Relaxed structures: Pnma IrGe(011) on F-43m GaSb(110)

2 cells of IrGe(011) on 3 of GaSb(110), with [01-1] along [1-1-2]; the film is strained by +4.0% and −4.8% in the plane and +0.9% along its normal. The learned potential PET-MAD placed the film on the substrate, for up to three pairs of terminations. DFT then relaxed up to 6 Å on each side of the interface, with the rest of the substrate held and the rest of the film rigid, and the same atoms of each slab alone.

The interface (33 Ga, 32 Ge, 32 Ir and 33 Sb atoms), relaxed in r2SCAN+rVV10:
130
Lattice="4.3202 6.1097 0 -8.6404 6.1097 0 0 0 48" pbc="T T F"
Sb -2.166 1.736 6.627
Sb -6.486 7.846 6.627
Sb -2.166 7.846 6.627
Ga -0.007 0.458 7.407
Ga -4.328 6.568 7.407
Ga -0.007 6.568 7.407
Ga -2.155 3.026 8.965
Ga -6.476 9.136 8.965
Ga -2.156 9.136 8.965
Sb -4.317 4.568 9.093
Sb 0.003 4.568 9.093
Sb -4.317 10.677 9.093
Ga 0.003 0.015 11.236
Sb -2.157 1.552 11.2
Ga -4.317 6.124 11.236
Ga 0.003 6.124 11.236
Sb -6.477 7.662 11.2
Sb -2.157 7.662 11.2
Ga -2.16 3.055 13.382
Ga 2.16 3.055 13.382
Sb -4.32 4.582 13.382
Sb 0 4.582 13.382
Ga -2.16 9.165 13.382
Sb -4.32 10.692 13.382
Ga 0 0 15.542
Sb -2.16 1.527 15.542
Ga -4.32 6.11 15.542
Ga 0 6.11 15.542
Sb -6.48 7.637 15.542
Sb -2.16 7.637 15.542
Ga -2.16 3.055 17.702
Ga 2.16 3.055 17.702
Sb -4.32 4.582 17.702
Sb 0 4.582 17.702
Ga -2.16 9.165 17.702
Sb -4.32 10.692 17.702
Ga 0 0 19.862
Sb -2.16 1.527 19.862
Ga -4.32 6.11 19.862
Ga 0 6.11 19.862
Sb -6.48 7.637 19.862
Sb -2.16 7.637 19.862
Ga -2.16 3.055 22.022
Ga 2.16 3.055 22.022
Sb -4.32 4.582 22.022
Sb 0 4.582 22.022
Ga -2.16 9.165 22.022
Sb -4.32 10.692 22.022
Ga -0.047 6.164 24.098
Sb -6.464 7.601 24.145
Sb 2.173 7.551 24.068
Ga -4.291 6.106 24.244
Sb -2.164 7.716 24.266
Ga -4.286 12.138 24.272
Ga -2.26 3.126 26.032
Sb -0.031 4.452 26.067
Ga -6.471 9.158 26.257
Sb -4.279 4.706 26.536
Ga -2.094 9.242 26.483
Sb -4.327 10.68 26.534
Sb 2.079 7.499 27.973
Ga 0.01 5.922 28.173
Sb -6.519 7.377 28.213
Sb -2.008 7.809 28.787
Ga 3.947 5.938 28.909
Ga -3.986 5.909 29.038
Ge -1.004 5.384 30.333
Ge -5.438 8.596 30.258
Ge -2.748 2.137 30.369
Ge -6.933 5.081 30.5
Ir -3.115 4.43 31.026
Ir -7.512 7.415 31.021
Ir -3.137 8.897 30.981
Ir 1.217 5.881 31.098
Ir -4.998 10.898 31.117
Ir -0.709 7.832 31.27
Ir -4.994 6.28 31.363
Ir -0.725 3.219 31.454
Ge 1.608 3.609 32.122
Ge -1.078 0.868 32.199
Ge -5.29 3.934 32.243
Ge -2.721 6.708 32.223
Ge -2.161 3.897 33.346
Ge 0.442 6.63 33.259
Ge -6.552 6.992 33.281
Ge -3.86 9.674 33.259
Ir 0.121 4.336 34.189
Ir -4.239 7.37 34.16
Ir 0.11 8.892 34.184
Ir -4.249 11.92 34.202
Ir -6.133 4.69 34.419
Ir -1.81 6.196 34.444
Ir -6.137 9.266 34.393
Ir -1.8 1.606 34.45
Ge 0.481 2.015 35.326
Ge -3.863 5.079 35.333
Ge 2.128 5.419 35.331
Ge -2.212 8.492 35.311
Ge -3.28 2.35 36.424
Ge -0.614 5.049 36.428
Ge -7.6 5.405 36.424
Ge -4.935 8.104 36.428
Ir -1.006 2.757 37.294
Ir -5.326 5.812 37.294
Ir -0.996 7.329 37.291
Ir -5.316 10.384 37.291
Ir -2.923 4.625 37.562
Ir 1.408 6.149 37.56
Ir -7.243 7.68 37.562
Ir -2.912 9.204 37.56
Ge -0.672 0.483 38.47
Ge -4.992 3.538 38.47
Ge 1.076 3.833 38.472
Ge -3.244 6.887 38.472
Ge -0.062 6.875 39.55
Ge -4.382 9.93 39.55
Ge -1.746 3.481 39.552
Ge -6.066 6.536 39.552
Ir -2.148 5.751 40.474
Ir 2.214 7.248 40.474
Ir -6.468 8.806 40.474
Ir -2.106 10.302 40.474
Ir -3.965 3.053 40.63
Ir 0.278 4.641 40.633
Ir -8.285 6.108 40.63
Ir -4.042 7.696 40.633
Ge -0.109 2.304 41.367
Ge 2.606 4.966 41.373
Ge -4.429 5.359 41.367
Ge -1.714 8.02 41.373

The strained slab of Pnma IrGe(011) alone (32 Ge and 32 Ir atoms), relaxed in r2SCAN+rVV10:
64
Lattice="4.3202 6.1097 0 -8.6404 6.1097 0 0 0 25.6" pbc="T T F"
Ge -2.614 2.133 7.338
Ge -6.935 5.188 7.337
Ge -1.012 5.583 7.338
Ge -5.332 8.637 7.338
Ir -3.075 4.441 8.027
Ir 1.318 5.917 8.027
Ir -7.395 7.496 8.027
Ir -3.003 8.972 8.027
Ir -0.605 3.303 8.224
Ir -4.926 6.358 8.224
Ir -0.579 7.866 8.226
Ir -4.899 10.921 8.226
Ge -0.958 0.964 9.105
Ge 1.653 3.699 9.107
Ge -5.279 4.019 9.105
Ge -2.667 6.754 9.107
Ge -2.095 3.923 10.2
Ge 0.502 6.668 10.2
Ge -6.415 6.978 10.2
Ge -3.818 9.722 10.2
Ir 0.155 4.352 11.125
Ir -4.166 7.407 11.125
Ir 0.156 8.933 11.122
Ir -4.164 11.988 11.122
Ir -1.752 1.646 11.347
Ir -6.072 4.701 11.347
Ir -1.76 6.233 11.349
Ir -6.08 9.288 11.349
Ge 0.519 2.062 12.254
Ge -3.801 5.116 12.254
Ge 2.196 5.459 12.252
Ge -2.125 8.514 12.252
Ge -3.21 2.417 13.353
Ge -0.544 5.116 13.357
Ge -7.53 5.472 13.353
Ge -4.864 8.171 13.357
Ir -0.935 2.824 14.223
Ir -5.256 5.879 14.223
Ir -0.926 7.396 14.22
Ir -5.246 10.451 14.22
Ir -2.853 4.692 14.491
Ir 1.479 6.216 14.489
Ir -7.173 7.747 14.491
Ir -2.842 9.271 14.489
Ge -0.602 0.55 15.399
Ge -4.922 3.605 15.399
Ge 1.147 3.9 15.402
Ge -3.174 6.954 15.402
Ge -1.675 3.548 16.481
Ge -5.996 6.603 16.481
Ge 0.008 6.942 16.479
Ge -4.312 9.997 16.479
Ir -2.078 5.818 17.403
Ir 2.284 7.314 17.403
Ir -6.398 8.873 17.403
Ir -2.036 10.369 17.403
Ir -3.895 3.12 17.56
Ir 0.348 4.708 17.562
Ir -8.215 6.175 17.56
Ir -3.972 7.763 17.562
Ge -0.038 2.371 18.296
Ge 2.676 5.032 18.302
Ge -4.359 5.426 18.296
Ge -1.644 8.087 18.302
